Relaxed structures: F-43m ZnTe(110) on P21/m PbTi3O7(100)

3 cells of ZnTe(110) on 2 of PbTi3O7(100), with [1-1-2] along [010]; the film is strained by +2.2% and +1.7% in the plane and −1.2% along its normal. The learned potential PET-MAD placed the film on the substrate, for up to three pairs of terminations. DFT then relaxed up to 6 Å on each side of the interface, with the rest of the substrate held and the rest of the film rigid, and the same atoms of each slab alone.

The strained slab of F-43m ZnTe(110) alone (27 Te and 27 Zn atoms), relaxed in r2SCAN+rVV10:
54
Lattice="7.6159 0 0 0 10.7219 0 0 0 30.72" pbc="T T F"
Te 5.603 0.715 6.716
Te 3.063 4.287 6.716
Te 0.525 7.863 6.718
Zn 5.312 3.197 7.42
Zn 2.773 6.771 7.42
Zn 0.236 10.346 7.419
Zn 1.891 3.473 8.928
Zn 6.968 7.046 8.928
Zn 4.431 10.621 8.928
Te 1.915 0.803 9.009
Te 6.992 4.377 9.008
Te 4.453 7.952 9.007
Te 5.706 0.791 11.1
Zn 5.684 3.46 11.135
Te 3.168 4.366 11.1
Zn 3.146 7.035 11.134
Te 0.629 7.939 11.1
Zn 0.607 10.608 11.135
Te 1.912 0.801 13.234
Zn 1.887 3.468 13.235
Te 6.99 4.375 13.234
Zn 6.965 7.043 13.235
Te 4.451 7.949 13.234
Zn 4.426 10.617 13.235
Te 5.72 0.801 15.36
Zn 5.695 3.468 15.361
Te 3.182 4.375 15.36
Zn 3.157 7.043 15.361
Te 0.643 7.949 15.36
Zn 0.618 10.617 15.361
Te 1.912 0.801 17.486
Zn 1.887 3.468 17.487
Te 6.99 4.375 17.486
Zn 6.965 7.043 17.487
Te 4.451 7.949 17.486
Zn 4.426 10.617 17.487
Te 5.711 0.792 19.621
Zn 5.688 3.461 19.587
Te 3.172 4.366 19.621
Zn 3.149 7.035 19.587
Te 0.634 7.94 19.621
Zn 0.61 10.609 19.587
Te 1.919 0.801 21.714
Te 6.996 4.375 21.714
Te 4.457 7.949 21.714
Zn 1.894 3.468 21.793
Zn 6.971 7.042 21.793
Zn 4.432 10.616 21.793
Zn 5.312 3.191 23.295
Zn 2.773 6.765 23.295
Zn 0.235 10.339 23.295
Te 5.604 0.709 24.004
Te 3.065 4.283 24.004
Te 0.527 7.857 24.004
